Relaxed structures: CdSe/Zn0.0625Cd0.9375Se on Zn0.125Cd0.875Se(001)

Each layer is strained to the substrate's lattice, and an alloy is one quasirandom cell.

A superlattice of the two layers (Cd46Se48Zn2), relaxed in r2SCAN:
96
Lattice="8.5659 0 0 0 8.5659 0 0 0 36.982" pbc="T T T"
Cd 4.283 4.283 0.718
Cd 0 0 0.799
Cd 4.283 0 0.769
Cd 0 4.283 0.781
Se 2.151 0 2.332
Se 6.415 0 2.332
Se 2.159 4.283 2.308
Se 6.407 4.283 2.308
Cd 2.146 2.149 3.874
Cd 6.42 2.149 3.874
Cd 2.146 6.417 3.874
Cd 6.42 6.417 3.874
Se 0 2.143 5.423
Se 4.283 2.142 5.432
Se 0 6.423 5.423
Se 4.283 6.423 5.432
Cd 0 0 6.979
Cd 4.283 0 6.983
Cd 0 4.283 6.979
Cd 4.283 4.283 6.983
Se 2.142 0 8.538
Se 6.424 0 8.538
Se 2.141 4.283 8.532
Se 6.424 4.283 8.532
Cd 2.148 2.145 10.089
Cd 6.418 2.145 10.089
Cd 2.148 6.421 10.089
Cd 6.418 6.421 10.089
Se 0 2.149 11.63
Se 0 6.417 11.63
Se 4.283 2.157 11.654
Se 4.283 6.409 11.654
Cd 0 0 13.167
Cd 4.283 0 13.185
Cd 0 4.283 13.192
Cd 4.283 4.283 13.24
Se 2.134 0 14.722
Se 6.432 0 14.722
Se 2.119 4.283 14.776
Se 6.447 4.283 14.776
Cd 2.106 2.117 16.302
Cd 6.46 2.117 16.302
Cd 2.106 6.449 16.302
Cd 6.46 6.449 16.302
Se 4.283 2.139 17.797
Se 4.283 6.427 17.797
Se 0 2.024 17.911
Se 0 6.542 17.911
Zn 0 0 19.341
Cd 4.283 0 19.342
Cd 0 4.283 19.315
Cd 4.283 4.283 19.331
Se 2.028 0 20.761
Se 6.538 0 20.761
Se 2.139 4.283 20.863
Se 6.427 4.283 20.863
Cd 2.122 2.112 22.365
Cd 6.444 2.112 22.365
Cd 2.122 6.454 22.365
Cd 6.444 6.454 22.365
Se 0 2.141 23.936
Se 4.283 2.135 23.9
Se 0 6.425 23.936
Se 4.283 6.431 23.9
Cd 0 0 25.475
Cd 4.283 0 25.461
Cd 0 4.283 25.482
Cd 4.283 4.283 25.468
Se 2.144 0 27.011
Se 6.422 0 27.011
Se 2.136 4.283 27.039
Se 6.429 4.283 27.039
Cd 2.114 2.126 28.579
Cd 6.452 2.126 28.579
Cd 2.114 6.44 28.579
Cd 6.452 6.44 28.579
Se 4.283 2.143 30.082
Se 4.283 6.423 30.082
Se 0 2.029 30.18
Se 0 6.537 30.18
Zn 0 0 31.602
Cd 4.283 0 31.622
Cd 0 4.283 31.599
Cd 4.283 4.283 31.621
Se 2.022 0 33.029
Se 6.543 0 33.029
Se 2.136 4.283 33.149
Se 6.43 4.283 33.149
Cd 2.115 2.105 34.642
Cd 6.451 2.105 34.642
Cd 2.115 6.461 34.642
Cd 6.451 6.461 34.642
Se 0 2.133 36.224
Se 4.283 2.117 36.165
Se 0 6.433 36.224
Se 4.283 6.448 36.165
